Relaxed structures from a DFT study of these cases:
- an inhibitor layer of (3-aminopropyl)triethoxysilane (bound by APTES → SiC9H22NO3* + H*, opening a bond of the surface) on amorphous Si3N4 with 4.3 NH2 and 4.3 NH per nm²
- a full inhibitor layer of (3-aminopropyl)triethoxysilane (bound by APTES → SiC9H22NO3* + H*, opening a bond of the surface) on amorphous Si3N4 with 4.3 NH2 and 4.3 NH per nm²

They can include metastable forms and reference structures, such as a clean host or a free molecule. Learned potentials proposed many of the starting structures, and made any amorphous part.

A slab (H28N46Si31), relaxed in r2SCAN+rVV10 with the first 39 atoms held:
105
Lattice="10.7284 0 0 0.5929 10.8538 0 0 0 32.5" pbc="T T F"
H 2.188 4.547 6
H 5.754 2.33 6.18
H 10.494 4.261 6.169
H 3.997 7.335 6.398
H 6.981 8.052 6.418
H 3.483 2.948 6.589
H 6.258 10.457 6.727
H 5.228 4.859 6.786
Si 1.007 4.577 6.898
H 1.956 8.568 7.009
H 10.335 1.802 7.179
N 3.734 6.919 7.282
Si 5.192 1.868 7.478
N 3.711 2.662 7.536
N 8.811 6.255 7.483
H 2.967 10.382 7.474
N 5.474 0.144 7.553
H 8.732 0.884 7.606
H 11.187 8.916 7.608
N 0.959 6.191 7.706
Si 7.428 7.49 7.714
N 8.138 0.096 7.828
Si 4.791 5.75 7.882
Si 2.231 7.385 7.867
N 10.335 8.554 8.019
N 1.193 3.546 8.275
Si 10.277 6.88 8.401
N 3.258 10.443 8.433
Si 10.619 2.415 8.501
N 6.178 6.616 8.522
Si 6.697 0.455 8.707
N 6.376 2.136 8.839
Si 2.889 3.427 8.774
Si 9.291 9.658 8.783
Si 8.696 4.95 8.914
N 7.897 8.588 8.904
N 9.094 3.269 8.985
N 3.942 4.813 9.137
N 2.371 7.853 9.543
Si 2.261 0.794 9.616
N 0.539 1.138 9.562
Si 3.485 9.261 9.629
Si 7.496 3.029 9.838
N 9.803 5.96 9.787
N 7.274 4.741 9.892
N 3.077 2.261 9.997
N 4.979 8.625 9.999
Si 6.637 8.917 10.039
Si 6.423 6.199 10.216
N 7.101 10.531 10.343
N 9.644 10.52 10.315
Si 3.916 5.099 10.822
N 3.426 10.558 10.808
Si 10.523 0.269 10.898
Si 1.962 7.07 11.101
N 7.035 7.59 11.098
N 5.012 6.283 11.249
N 2.291 5.347 11.266
N 7.786 2.461 11.459
Si 10.041 5.742 11.45
Si 8.423 10.337 11.51
Si 3.652 2.447 11.621
N 4.632 3.793 11.597
Si 4.699 7.945 11.615
N 0.963 9.683 11.612
N 10.532 4.113 11.832
N 11.109 7.057 11.759
N 3.032 7.995 12.141
N 4.74 1.268 12.238
N 10.477 1.356 12.27
Si 9.432 2.776 12.276
Si 4.376 10.706 12.263
Si 1.47 4.263 12.397
Si 10.636 8.577 12.422
N 8.958 8.863 12.374
Si 6.447 1.773 12.544
H 5.071 4.039 12.475
N 8.729 6.023 12.513
Si 7.92 7.507 12.541
N 2.224 2.694 12.58
N 5.259 9.277 12.588
Si 2.143 9.368 12.839
N 7.382 0.388 12.896
Si 1.267 1.398 13.224
H 8.589 5.321 13.231
N 2.942 10.832 13.316
H 5.783 9.127 13.443
H 7.863 10.678 13.726
N 6.196 2.825 13.867
N 8.997 3.212 13.904
N 0.858 8.814 13.876
N 1.621 4.979 13.955
N 7.033 7.638 14.032
H 1.303 5.931 14.064
H 6.869 3.509 14.174
H 6.36 6.908 14.233
H 8.522 2.475 14.413
H 5.317 2.836 14.356
H 9.844 3.424 14.425
H 0.963 8.148 14.627
H 1.359 4.408 14.746
N 0.779 1.83 14.831
H 7.62 7.764 14.846
H 10.724 1.281 15.166
H 1.533 1.723 15.499

A slab (C9H51N47O3Si32), relaxed in r2SCAN+rVV10 with the first 39 atoms held:
142
Lattice="10.7284 0 0 0.5929 10.8538 0 0 0 32.5" pbc="T T F"
H 2.188 4.547 6
H 5.754 2.33 6.18
H 10.494 4.261 6.169
H 3.997 7.335 6.398
H 6.981 8.052 6.418
H 3.483 2.948 6.589
H 6.258 10.457 6.727
H 5.228 4.859 6.786
Si 1.007 4.577 6.898
H 1.956 8.568 7.009
H 10.335 1.802 7.179
N 3.734 6.919 7.282
Si 5.192 1.868 7.478
N 3.711 2.662 7.536
N 8.811 6.255 7.483
H 2.967 10.382 7.474
N 5.474 0.144 7.553
H 8.732 0.884 7.606
H 11.187 8.916 7.608
N 0.959 6.191 7.706
Si 7.428 7.49 7.714
N 8.138 0.096 7.828
Si 4.791 5.75 7.882
Si 2.231 7.385 7.867
N 10.335 8.554 8.019
N 1.193 3.546 8.275
Si 10.277 6.88 8.401
N 3.258 10.443 8.433
Si 10.619 2.415 8.501
N 6.178 6.616 8.522
Si 6.697 0.455 8.707
N 6.376 2.136 8.839
Si 2.889 3.427 8.774
Si 9.291 9.658 8.783
Si 8.696 4.95 8.914
N 7.897 8.588 8.904
N 9.094 3.269 8.985
N 3.942 4.813 9.137
N 2.371 7.853 9.543
N 0.546 1.168 9.544
Si 2.263 0.795 9.609
Si 3.486 9.253 9.624
Si 7.491 3.027 9.846
N 9.802 5.965 9.79
N 7.277 4.743 9.895
N 3.081 2.256 9.994
N 4.971 8.607 10.007
Si 6.625 8.922 10.027
Si 6.426 6.198 10.223
N 7.068 10.53 10.341
N 9.576 10.631 10.267
Si 10.463 0.336 10.826
Si 3.922 5.055 10.829
N 3.409 10.553 10.804
Si 2 7.038 11.115
N 6.983 7.625 11.148
N 2.3 5.299 11.281
N 5.021 6.24 11.25
N 0.92 9.686 11.319
N 7.751 2.459 11.475
Si 10.07 5.746 11.452
H 1.917 9.699 11.474
Si 8.419 10.35 11.484
Si 3.619 2.397 11.638
N 4.606 3.743 11.63
Si 4.738 7.907 11.629
N 10.523 4.097 11.828
N 0.426 7.05 11.755
N 3.052 7.949 12.175
N 4.695 1.213 12.263
N 10.414 1.323 12.262
Si 9.404 2.772 12.282
Si 10.758 8.627 12.322
N 9.06 8.88 12.26
Si 4.301 10.657 12.293
Si 1.457 4.198 12.404
Si 6.402 1.735 12.548
H 5.053 3.997 12.502
N 8.743 6.042 12.491
Si 8.002 7.558 12.518
N 2.168 2.591 12.577
N 5.164 9.225 12.692
N 7.321 0.335 12.88
Si 1.209 1.267 13.227
H 8.615 5.366 13.236
H 6.007 9.259 13.251
N 2.885 10.714 13.342
Si 2.555 8.969 13.596
H 7.896 10.674 13.747
N 0.837 8.834 13.842
N 6.187 2.763 13.898
N 8.995 3.236 13.906
N 1.525 4.917 13.968
N 7.213 7.807 14.048
H 1.926 5.837 14.083
H 6.84 3.487 14.152
H 6.538 7.108 14.337
H 5.314 2.777 14.397
H 9.842 3.502 14.4
H 8.529 2.522 14.455
H 0.57 8.198 14.587
N 0.703 1.68 14.833
H 1.729 4.317 14.753
H 7.876 7.938 14.804
H 4.285 8.199 14.974
N 3.281 8.303 15.002
H 9.586 10.222 15.016
H 10.547 1.267 15.099
H 1.389 1.433 15.536
H 9.939 6.127 15.645
H 7.677 5.101 15.766
H 8.132 10.015 16.028
C 9.138 10.442 15.989
H 8.448 0.672 16.099
H 1.788 9.075 16.217
H 10.026 4.504 16.321
C 2.762 8.592 16.33
C 9.649 5.513 16.505
H 2.111 6.568 16.569
C 8.145 5.496 16.671
H 7.763 6.504 16.85
O 10.092 8.456 16.929
H 3.395 9.312 16.869
H 11.003 10.314 17.048
C 9.998 9.873 17.091
C 2.587 7.339 17.186
H 3.575 6.945 17.449
H 7.858 4.865 17.515
O 10.294 5.973 17.688
Si 10.658 7.49 18.143
H 9.58 10.106 18.078
C 1.753 7.614 18.447
H 2.016 8.585 18.88
H 7.998 8.389 18.985
H 1.972 6.876 19.226
H 8.203 6.739 19.59
O 9.927 7.879 19.551
C 8.516 7.779 19.738
C 8.168 8.25 21.13
H 7.091 8.184 21.297
H 8.478 9.286 21.273
H 8.674 7.635 21.875
